Relaxed structures from a DFT study of As on Si's site next to P on Si's site in SiO2 (P3221)

They can include metastable forms, forms that only their symmetry keeps from distorting, and reference structures, such as a clean host or a free molecule. Many lattices were held, and may come from another functional. Learned potentials proposed many of the starting structures, and made any amorphous part.

A supercell with the defect (1 As, 96 O, 1 P and 46 Si atoms, charge +1, net moment 1 μB), relaxed in HSE06:
144
Lattice="-12.2981 4.2602 0 -2.4596 -12.7805 0 7.3788 4.2602 10.8321" pbc="T T T"
Si -6.09 -10.502 0.028
Si -8.552 -6.275 0.011
Si -3.621 -6.24 0.032
Si -10.923 -2 0.016
Si -1.136 -1.99 0.03
O -9.452 -1.875 0.631
O -4.59 -1.774 0.63
O -4.633 -10.228 0.657
O -12.01 -6.032 0.668
O -7.097 -6.033 0.658
O -2.161 -6.003 0.662
O -11.983 2.538 0.671
O -7.077 2.522 0.663
O -2.192 -10.985 1.14
O -7.005 -2.623 1.138
O -11.983 -2.459 1.137
O -9.552 -6.795 1.167
O -4.635 -6.767 1.166
O -2.138 -2.489 1.187
O -9.534 1.774 1.151
O -4.622 1.78 1.203
Si -3.634 -10.74 1.814
Si -11.001 -6.547 1.819
Si -6.088 -6.516 1.82
Si -1.137 -6.51 1.803
Si -8.463 -2.415 1.775
Si -3.603 -2.257 1.813
Si -10.982 1.99 1.814
Si -6.089 2.001 1.822
O -1.642 -7.907 2.424
O -9.023 -3.777 2.416
O -11.517 0.605 2.432
O -6.619 0.611 2.449
O -11.514 -7.939 2.455
O -6.61 -7.897 2.478
O -4.109 -3.643 2.456
O -1.726 0.679 2.472
O -8.396 -1.309 2.943
O -3.539 -9.633 2.981
O -10.932 -5.449 3.001
O -6.001 -5.388 2.971
O -1.079 -5.411 2.979
O 1.386 -1.182 3.009
O -3.557 -1.127 2.969
O -6.032 3.097 3.016
Si -7.57 -0.087 3.543
Si -7.555 -8.517 3.624
Si -2.576 -8.502 3.6
Si -9.979 -4.301 3.608
Si -0.141 -4.266 3.61
Si -5.058 -4.248 3.612
Si -2.624 0.005 3.629
Si -9.992 4.24 3.616
O -8.729 0.98 4.039
O -3.503 -7.353 4.24
O -10.892 -3.119 4.212
O -5.98 -3.074 4.228
O -8.492 -7.388 4.279
O -1.077 -3.126 4.256
O 1.393 1.119 4.277
O -3.587 1.095 4.35
O -1.639 -9.136 4.751
O -9.046 -4.876 4.792
O -4.142 -4.868 4.789
O 0.797 -4.887 4.765
O -6.665 -0.58 4.794
O -1.648 -0.615 4.753
O -9.037 3.634 4.812
O -4.173 3.629 4.799
Si -8.525 -6.255 5.431
Si 1.312 -6.278 5.391
Si -3.595 -6.249 5.413
Si -6.08 -1.973 5.401
Si -1.146 -1.999 5.406
As -8.398 2.134 5.353
Si -3.642 2.267 5.442
Si 1.312 2.265 5.416
O -7.055 -6.037 6.049
O -9.533 -1.772 6.042
O 0.321 -1.774 6.045
O -2.148 -6.017 6.073
O -4.634 -1.698 6.056
O 2.761 2.488 6.077
O -2.239 2.496 6.16
O 0.308 -6.785 6.55
O 0.269 1.781 6.546
O -4.6 -6.78 6.563
O 2.784 -2.613 6.569
O -7.069 -2.511 6.557
O -2.167 -2.467 6.564
O -4.729 1.802 6.622
O -7.003 2.932 6.564
O -7.053 6.057 6.612
Si -6.046 -6.516 7.208
Si -1.136 -6.532 7.22
Si 1.313 -2.274 7.208
Si -8.519 -2.24 7.2
Si -3.624 -2.226 7.207
Si 3.781 2.027 7.237
Si -1.152 2.002 7.257
P -6.014 2.127 7.396
O -4.149 -3.606 7.848
O -1.643 -7.91 7.885
O 3.264 -7.835 7.924
O 0.796 -3.635 7.881
O -1.637 0.609 7.899
O 3.312 0.635 7.89
O -6.563 0.772 7.869
O -4.113 4.876 7.867
O 3.896 -5.302 8.285
O 1.442 -1.136 8.335
O -5.982 -5.406 8.375
O -1.063 -5.407 8.375
O -3.559 -1.105 8.37
O -1.067 3.125 8.406
O 3.833 3.167 8.375
O -5.725 2.968 8.643
Si 2.314 -8.496 9.048
Si -0.154 -4.256 9.032
Si -5.058 -4.249 9.016
Si -7.512 0.043 9.038
Si -2.606 0.006 9.041
Si 2.345 0.01 9.013
Si -0.123 4.261 9.048
Si -4.894 4.31 9.144
O -3.542 1.178 9.645
O 1.395 1.158 9.615
O 1.374 -7.376 9.718
O -6.008 -3.126 9.675
O -1.096 -3.11 9.66
O 3.863 -3.084 9.68
O -5.938 5.365 9.736
O -1.057 5.411 9.677
O -6.54 -0.609 10.133
O -4.113 -4.866 10.169
O 0.765 -4.868 10.207
O -1.711 -0.628 10.221
O 3.241 -0.607 10.206
O 0.782 3.627 10.228
O 5.713 3.622 10.179
O -3.921 3.729 10.274
Si -6.074 -2 10.827
Si 1.336 2.234 10.817
Si -1.145 6.536 10.828
